Relaxed structures from a DFT study of these cases:
- the reaction La* + 3 F* → La vacancy + LaF3(g) at a top La atom (originally bonded to 9 F) on LaF3(0001)
- the reaction La* + 3 F* + 2 N2H4(g) → La vacancy + LaF3(N2H4)2(g) at a top La atom (originally bonded to 9 F) on LaF3(0001)
- the etch reaction LaF3(s) + 2 N2H4(g) → LaF3(N2H4)2(g) of bulk LaF3 (P-3c1)
- a top La atom (originally bonded to 9 F) carrying 1 N2H4 on LaF3(0001)

They can include metastable forms and reference structures, such as a clean host or a free molecule. Learned potentials proposed many of the starting structures, and made any amorphous part.

A molecule (3 F, 8 H, 1 La and 4 N atoms), relaxed in r2SCAN+rVV10:
16
pbc="F F F"
La 1.269 -0.741 -1.034
F 0.771 -2.401 0.309
F 0.625 -0.613 -3.126
F 3.126 0.217 -0.511
N -1.342 -0.026 -0.864
N -0.717 1.142 -1.421
H -2.235 -0.239 -1.296
H -1.466 0.104 0.139
H -0.571 0.946 -2.41
H -1.287 1.976 -1.323
N 0.731 0.311 1.433
N -0.401 -0.387 1.982
H 1.594 0.119 1.938
H 0.557 1.306 1.493
H -0.271 -1.358 1.693
H -0.384 -0.356 2.997

A molecule (3 F, 8 H, 1 La and 4 N atoms), relaxed in r2SCAN+rVV10:
16
pbc="F F F"
La 1.129 -1.281 0.402
F 2.434 -1.684 -1.31
F -0.851 -2.186 0.595
F 2.192 -1.178 2.262
N 0.668 0.907 -1.135
N 0.262 -0.123 -2.051
H -0.187 1.28 -0.723
H 1.186 1.656 -1.585
H -0.273 0.247 -2.829
H 1.107 -0.58 -2.391
N -0.568 0.464 1.719
N -1.658 0.571 0.782
H -0.261 1.399 1.956
H -0.847 0.001 2.582
H -1.832 -0.388 0.478
H -2.501 0.897 1.248
